Relaxed structures from a DFT study of interstitial C next to interstitial F in Si (Fd-3m)

They can include metastable forms, forms that only their symmetry keeps from distorting, and reference structures, such as a clean host or a free molecule. Many lattices were held, and may come from another functional. Learned potentials proposed many of the starting structures, and made any amorphous part.

A supercell with the defect (1 C, 1 F and 216 Si atoms, net moment 1 μB), relaxed in r2SCAN:
218
Lattice="16.3327 0 0 0 0 16.3327 0 -16.3327 0" pbc="T T T"
Si 0.676 -15.662 0.693
Si 6.145 -15.661 0.698
Si 11.544 -15.657 0.689
Si 3.41 -12.929 0.69
Si 8.885 -12.926 0.699
Si 14.28 -12.929 0.687
Si 0.678 -10.2 0.684
Si 6.14 -10.194 0.691
Si 11.572 -10.206 0.675
Si 3.406 -7.461 0.689
Si 8.848 -7.485 0.681
Si 14.29 -7.489 0.676
Si 0.675 -4.802 0.699
Si 6.127 -4.766 0.678
Si 11.567 -4.766 0.683
Si 3.408 -2.062 0.699
Si 14.275 -2.058 0.695
Si 8.849 -2.045 0.68
Si 4.776 -14.292 2.039
Si 15.645 -14.291 2.039
Si 2.044 -11.561 2.037
Si 7.509 -11.56 2.033
Si 12.923 -11.566 2.044
Si 4.772 -8.825 2.035
Si 10.211 -8.846 2.039
Si 15.65 -8.842 2.043
Si 7.487 -6.123 2.042
Si 12.93 -6.127 2.04
Si 10.207 -3.404 2.044
Si 15.644 -3.426 2.036
Si 2.043 -0.691 2.042
Si 12.907 -0.688 2.038
Si 10.212 -14.294 2.06
Si 2.043 -6.13 2.059
Si 4.771 -3.417 2.054
Si 7.498 -0.69 2.054
Si 3.408 -15.655 3.39
Si 8.855 -15.656 3.412
Si 14.268 -15.655 3.382
Si 0.677 -12.924 3.39
Si 6.147 -12.924 3.379
Si 11.561 -12.927 3.404
Si 3.407 -10.188 3.381
Si 8.851 -10.202 3.407
Si 14.283 -10.2 3.397
Si 0.675 -7.48 3.403
Si 6.126 -7.476 3.412
Si 11.567 -7.484 3.402
Si 3.404 -4.775 3.411
Si 8.843 -4.762 3.406
Si 14.284 -4.768 3.409
Si 0.676 -2.066 3.381
Si 6.131 -2.051 3.406
Si 11.558 -2.044 3.414
Si 2.043 -14.288 4.735
Si 7.499 -14.282 4.748
Si 12.91 -14.295 4.747
Si 15.647 -11.561 4.746
Si 4.791 -11.544 4.711
Si 2.048 -8.827 4.744
Si 2.035 -3.416 4.75
Si 15.626 -0.708 4.709
Si 10.205 -11.565 4.767
Si 7.489 -8.84 4.766
Si 12.926 -8.843 4.764
Si 4.765 -6.124 4.782
Si 10.206 -6.123 4.764
Si 15.648 -6.122 4.766
Si 7.485 -3.405 4.775
Si 12.923 -3.405 4.769
Si 4.767 -0.682 4.751
Si 10.204 -0.683 4.783
Si 0.651 -15.682 6.039
Si 3.433 -12.9 6.045
Si 6.144 -15.651 6.092
Si 11.573 -15.654 6.136
Si 8.846 -12.929 6.127
Si 14.254 -12.917 6.081
Si 0.669 -10.17 6.082
Si 6.126 -10.206 6.12
Si 11.562 -10.202 6.124
Si 3.402 -7.492 6.136
Si 8.845 -7.478 6.129
Si 14.284 -7.479 6.124
Si 0.679 -4.765 6.127
Si 6.12 -4.754 6.142
Si 11.559 -4.763 6.131
Si 3.404 -2.061 6.091
Si 8.833 -2.04 6.142
Si 14.289 -2.043 6.121
Si 4.797 -14.252 7.399
Si 15.601 -14.331 7.365
Si 2.082 -11.514 7.37
Si 2.002 -0.712 7.394
Si 10.206 -14.29 7.488
Si 7.484 -11.566 7.486
Si 12.923 -11.563 7.475
Si 4.763 -8.861 7.497
Si 10.205 -8.841 7.487
Si 15.648 -8.837 7.475
Si 2.04 -6.123 7.488
Si 7.482 -6.12 7.492
Si 12.924 -6.121 7.488
Si 4.752 -3.384 7.494
Si 10.201 -3.399 7.493
Si 15.65 -3.401 7.485
Si 7.467 -0.668 7.494
Si 12.943 -0.681 7.496
Si 3.248 -15.499 8.629
Si 0.759 -13.01 8.558
Si 8.842 -15.651 8.85
Si 14.31 -15.64 8.849
Si 6.123 -12.938 8.841
Si 11.57 -12.929 8.842
Si 8.846 -10.206 8.848
Si 14.308 -10.224 8.828
Si 0.679 -7.486 8.844
Si 3.4 -4.76 8.849
Si 14.288 -4.763 8.849
Si 0.689 -2.04 8.837
Si 3.39 -10.227 8.854
Si 6.124 -7.489 8.85
Si 11.564 -7.482 8.851
Si 8.816 -4.735 8.855
Si 6.033 -1.95 8.866
Si 11.57 -2.042 8.851
C 2.005 -14.251 9.192
Si 15.72 -11.635 10.098
Si 7.483 -14.289 10.21
Si 12.929 -14.29 10.204
Si 4.771 -11.587 10.216
Si 10.211 -11.568 10.205
Si 12.942 -8.856 10.196
Si 2.042 -8.844 10.206
Si 7.489 -8.846 10.213
Si 4.765 -6.121 10.207
Si 10.193 -6.11 10.206
Si 15.651 -6.126 10.206
Si 2.04 -3.399 10.209
Si 7.434 -3.35 10.201
Si 12.928 -3.406 10.214
Si 10.205 -0.681 10.208
Si 15.668 -0.69 10.211
Si 4.604 -0.521 10.181
Si 1.965 -14.212 10.974
F 0.822 -13.068 11.309
Si 14.309 -12.938 11.541
Si 0.691 -10.227 11.542
Si 11.571 -15.656 11.565
Si 6.107 -15.642 11.566
Si 8.85 -12.929 11.568
Si 6.128 -10.211 11.572
Si 11.578 -10.21 11.564
Si 3.407 -7.486 11.565
Si 8.85 -7.484 11.57
Si 14.294 -7.495 11.566
Si 0.679 -4.765 11.568
Si 6.124 -4.757 11.566
Si 11.566 -4.768 11.571
Si 3.393 -2.025 11.565
Si 8.84 -2.042 11.567
Si 14.292 -2.045 11.573
Si 0.601 -15.872 11.833
Si 3.623 -12.853 11.842
Si 10.212 -14.292 12.925
Si 7.496 -11.57 12.937
Si 12.947 -11.58 12.909
Si 15.666 -8.863 12.91
Si 4.769 -8.841 12.932
Si 10.218 -8.846 12.924
Si 2.044 -6.125 12.926
Si 7.491 -6.118 12.924
Si 12.931 -6.133 12.926
Si 4.766 -3.391 12.917
Si 10.202 -3.407 12.926
Si 15.652 -3.412 12.938
Si 7.475 -0.681 12.917
Si 12.925 -0.685 12.935
Si 15.587 -14.319 13.017
Si 2.069 -11.505 13.022
Si 4.891 -14.322 13.079
Si 2.07 -0.807 13.075
Si 3.418 -15.671 14.347
Si 8.845 -15.652 14.281
Si 0.679 -12.933 14.328
Si 11.579 -12.931 14.28
Si 8.857 -10.204 14.288
Si 14.3 -10.215 14.28
Si 0.684 -7.494 14.28
Si 6.132 -7.479 14.285
Si 11.572 -7.489 14.292
Si 3.403 -4.759 14.283
Si 8.849 -4.766 14.292
Si 14.287 -4.774 14.291
Si 6.127 -2.043 14.291
Si 11.563 -2.05 14.288
Si 14.243 -15.675 14.351
Si 6.204 -12.918 14.382
Si 3.426 -10.159 14.351
Si 0.665 -2.119 14.38
Si 10.222 -11.569 15.643
Si 12.938 -8.853 15.644
Si 7.493 -8.842 15.645
Si 4.768 -6.118 15.642
Si 15.653 -6.139 15.643
Si 12.925 -3.409 15.649
Si 10.201 -0.685 15.643
Si 2.042 -14.295 15.678
Si 7.54 -14.3 15.702
Si 12.9 -14.291 15.68
Si 4.781 -11.558 15.68
Si 15.647 -11.566 15.666
Si 2.043 -8.817 15.68
Si 10.211 -6.127 15.652
Si 2.048 -3.454 15.702
Si 7.489 -3.405 15.651
Si 4.782 -0.7 15.685
Si 15.64 -0.698 15.682

A supercell with the defect (1 C, 1 F and 64 Si atoms, net moment 1 μB), relaxed in r2SCAN:
66
Lattice="10.8884 0 0 0 0 10.8885 0 -10.8885 0" pbc="T T T"
Si 1.973 -3.314 0.084
F 0.823 -2.173 0.405
Si 0.687 -10.234 0.645
Si 8.866 -2.044 0.647
Si 6.132 -10.209 0.68
Si 3.404 -7.472 0.665
Si 8.846 -7.494 0.682
Si 6.106 -4.757 0.663
Si 0.6 -4.979 0.926
Si 3.625 -1.962 0.954
Si 10.219 -8.879 2.013
Si 4.776 -8.828 2.02
Si 7.467 -6.129 2.017
Si 7.515 -0.687 2.016
Si 10.148 -3.426 2.11
Si 2.069 -0.616 2.122
Si 2.073 -6.247 2.161
Si 4.894 -3.437 2.176
Si 8.853 -10.215 3.395
Si 3.421 -10.148 3.43
Si 0.66 -7.57 3.445
Si 6.13 -7.489 3.397
Si 3.421 -4.787 3.442
Si 8.788 -4.781 3.423
Si 0.677 -2.043 3.426
Si 6.209 -2.023 3.454
Si 10.171 -6.162 4.724
Si 4.802 -0.643 4.734
Si 2.044 -8.858 4.804
Si 7.491 -8.85 4.758
Si 4.783 -6.146 4.788
Si 2.048 -3.404 4.761
Si 7.499 -3.402 4.803
Si 10.205 -0.68 4.772
Si 0.65 -4.806 6.048
Si 0.663 -10.197 6.128
Si 6.126 -10.192 6.139
Si 3.41 -7.511 6.137
Si 8.834 -7.49 6.135
Si 6.146 -4.778 6.135
Si 3.442 -2.013 6.058
Si 8.827 -2.028 6.129
Si 2.002 -6.154 7.41
Si 10.169 -3.453 7.384
Si 4.799 -3.365 7.415
Si 2.094 -0.64 7.396
Si 4.764 -8.847 7.518
Si 10.197 -8.841 7.49
Si 7.487 -6.128 7.513
Si 7.476 -0.666 7.492
Si 3.246 -4.615 8.635
Si 0.756 -2.132 8.569
Si 8.83 -10.195 8.848
Si 0.688 -7.489 8.84
Si 6.124 -2.048 8.844
Si 3.395 -10.226 8.865
Si 6.049 -7.412 8.88
Si 8.861 -4.757 8.858
C 2.012 -3.363 9.192
Si 10.258 -0.732 10.092
Si 2.042 -8.843 10.207
Si 7.454 -8.811 10.206
Si 10.222 -6.139 10.21
Si 4.612 -5.972 10.173
Si 7.485 -3.399 10.205
Si 4.774 -0.697 10.219

A supercell with the defect (1 C, 1 F and 64 Si atoms, net moment 1 μB), relaxed in HSE06:
66
Lattice="10.8884 0 0 0 0 10.8885 0 -10.8885 0" pbc="T T T"
Si 1.97 -3.311 0.089
F 0.819 -2.171 0.408
Si 0.687 -10.234 0.644
Si 8.866 -2.045 0.648
Si 6.133 -10.208 0.68
Si 3.403 -7.473 0.665
Si 8.847 -7.494 0.681
Si 6.106 -4.758 0.663
Si 0.6 -4.98 0.927
Si 3.625 -1.959 0.954
Si 10.219 -8.878 2.012
Si 4.776 -8.828 2.02
Si 7.468 -6.129 2.016
Si 7.515 -0.687 2.016
Si 10.149 -3.426 2.109
Si 2.067 -0.617 2.12
Si 2.073 -6.248 2.161
Si 4.893 -3.437 2.175
Si 8.853 -10.215 3.394
Si 3.42 -10.149 3.43
Si 0.661 -7.571 3.446
Si 6.13 -7.489 3.398
Si 3.42 -4.787 3.441
Si 8.788 -4.78 3.422
Si 0.678 -2.044 3.426
Si 6.208 -2.023 3.454
Si 10.171 -6.162 4.723
Si 4.801 -0.643 4.733
Si 2.044 -8.857 4.804
Si 7.492 -8.849 4.758
Si 4.783 -6.144 4.787
Si 2.048 -3.404 4.762
Si 7.499 -3.402 4.803
Si 10.206 -0.68 4.771
Si 0.65 -4.806 6.048
Si 0.664 -10.198 6.128
Si 6.126 -10.193 6.138
Si 3.41 -7.511 6.136
Si 8.834 -7.491 6.135
Si 6.145 -4.778 6.135
Si 3.442 -2.013 6.058
Si 8.827 -2.028 6.128
Si 2.002 -6.153 7.41
Si 10.168 -3.453 7.383
Si 4.799 -3.364 7.415
Si 2.093 -0.641 7.397
Si 4.764 -8.846 7.517
Si 10.198 -8.842 7.489
Si 7.487 -6.128 7.512
Si 7.478 -0.666 7.492
Si 3.246 -4.615 8.637
Si 0.754 -2.132 8.57
Si 8.832 -10.197 8.849
Si 0.687 -7.49 8.839
Si 6.124 -2.047 8.844
Si 3.395 -10.226 8.864
Si 6.049 -7.412 8.88
Si 8.86 -4.758 8.857
C 2.01 -3.363 9.196
Si 10.262 -0.736 10.095
Si 2.042 -8.843 10.207
Si 7.455 -8.812 10.205
Si 10.222 -6.139 10.21
Si 4.612 -5.972 10.173
Si 7.485 -3.4 10.205
Si 4.776 -0.695 10.218

A supercell with the defect (1 C, 1 F and 64 Si atoms, net moment 1 μB), relaxed in PBEsol:
66
Lattice="10.8884 0 0 0 0 10.8885 0 -10.8885 0" pbc="T T T"
Si 1.984 -3.327 0.093
F 0.815 -2.169 0.412
Si 0.686 -10.239 0.64
Si 8.868 -2.04 0.645
Si 6.13 -10.212 0.679
Si 3.409 -7.473 0.661
Si 8.848 -7.496 0.683
Si 6.104 -4.759 0.66
Si 0.591 -4.994 0.931
Si 3.637 -1.955 0.964
Si 10.222 -8.883 2.009
Si 4.778 -8.829 2.018
Si 7.466 -6.129 2.013
Si 7.515 -0.686 2.014
Si 10.15 -3.422 2.105
Si 2.064 -0.618 2.119
Si 2.08 -6.255 2.164
Si 4.902 -3.442 2.183
Si 8.852 -10.214 3.394
Si 3.418 -10.146 3.426
Si 0.657 -7.574 3.447
Si 6.131 -7.488 3.397
Si 3.418 -4.785 3.44
Si 8.785 -4.779 3.417
Si 0.679 -2.044 3.424
Si 6.213 -2.019 3.458
Si 10.166 -6.162 4.719
Si 4.8 -0.639 4.731
Si 2.045 -8.859 4.808
Si 7.491 -8.848 4.759
Si 4.782 -6.145 4.785
Si 2.047 -3.403 4.763
Si 7.502 -3.399 4.807
Si 10.204 -0.681 4.768
Si 0.649 -4.808 6.045
Si 0.658 -10.199 6.129
Si 6.125 -10.191 6.139
Si 3.413 -7.512 6.138
Si 8.834 -7.489 6.137
Si 6.149 -4.783 6.133
Si 3.444 -2.013 6.058
Si 8.829 -2.025 6.133
Si 2.002 -6.155 7.408
Si 10.169 -3.456 7.384
Si 4.804 -3.366 7.413
Si 2.097 -0.638 7.396
Si 4.767 -8.845 7.522
Si 10.196 -8.842 7.491
Si 7.487 -6.129 7.516
Si 7.477 -0.663 7.494
Si 3.24 -4.608 8.634
Si 0.76 -2.137 8.573
Si 0.69 -7.491 8.838
Si 6.125 -2.047 8.843
Si 3.394 -10.224 8.865
Si 8.828 -10.193 8.854
Si 6.042 -7.403 8.887
Si 8.859 -4.754 8.858
C 2.012 -3.36 9.193
Si 10.264 -0.739 10.087
Si 2.042 -8.842 10.209
Si 7.449 -8.807 10.207
Si 10.218 -6.143 10.204
Si 4.6 -5.96 10.169
Si 7.484 -3.397 10.207
Si 4.772 -0.698 10.214

A supercell with the defect (1 C, 1 F and 64 Si atoms, net moment 1 μB), relaxed in RPBE:
66
Lattice="10.8884 0 0 0 0 10.8885 0 -10.8885 0" pbc="T T T"
Si 1.991 -3.334 0.088
F 0.817 -2.171 0.408
Si 0.684 -10.233 0.642
Si 8.865 -2.04 0.646
Si 6.13 -10.21 0.679
Si 3.408 -7.472 0.661
Si 8.846 -7.494 0.681
Si 6.105 -4.758 0.66
Si 0.593 -4.992 0.933
Si 3.635 -1.955 0.961
Si 10.218 -8.879 2.011
Si 4.777 -8.828 2.018
Si 7.465 -6.13 2.014
Si 7.514 -0.685 2.015
Si 10.147 -3.423 2.11
Si 2.065 -0.615 2.121
Si 2.079 -6.254 2.164
Si 4.9 -3.44 2.181
Si 8.852 -10.213 3.395
Si 3.421 -10.146 3.427
Si 0.658 -7.573 3.447
Si 6.13 -7.488 3.397
Si 3.419 -4.785 3.441
Si 8.785 -4.782 3.42
Si 0.677 -2.043 3.427
Si 6.212 -2.02 3.457
Si 10.168 -6.162 4.722
Si 4.801 -0.64 4.732
Si 2.045 -8.86 4.806
Si 7.491 -8.848 4.759
Si 4.782 -6.145 4.787
Si 2.047 -3.403 4.763
Si 7.502 -3.401 4.805
Si 10.203 -0.679 4.771
Si 0.65 -4.807 6.047
Si 0.659 -10.198 6.129
Si 6.125 -10.19 6.139
Si 3.412 -7.513 6.136
Si 8.834 -7.489 6.136
Si 6.15 -4.782 6.133
Si 3.444 -2.013 6.058
Si 8.827 -2.025 6.132
Si 2.002 -6.159 7.407
Si 10.167 -3.455 7.384
Si 4.805 -3.366 7.412
Si 2.097 -0.637 7.396
Si 4.766 -8.845 7.521
Si 10.195 -8.841 7.491
Si 7.488 -6.129 7.517
Si 7.475 -0.664 7.493
Si 3.249 -4.619 8.63
Si 0.755 -2.13 8.57
Si 0.689 -7.491 8.839
Si 6.125 -2.048 8.844
Si 3.395 -10.224 8.866
Si 8.827 -10.191 8.85
Si 6.046 -7.407 8.885
Si 8.86 -4.755 8.859
C 2.013 -3.366 9.185
Si 10.257 -0.732 10.087
Si 2.042 -8.842 10.209
Si 7.45 -8.808 10.206
Si 10.22 -6.142 10.207
Si 4.606 -5.966 10.169
Si 7.484 -3.398 10.207
Si 4.773 -0.697 10.215
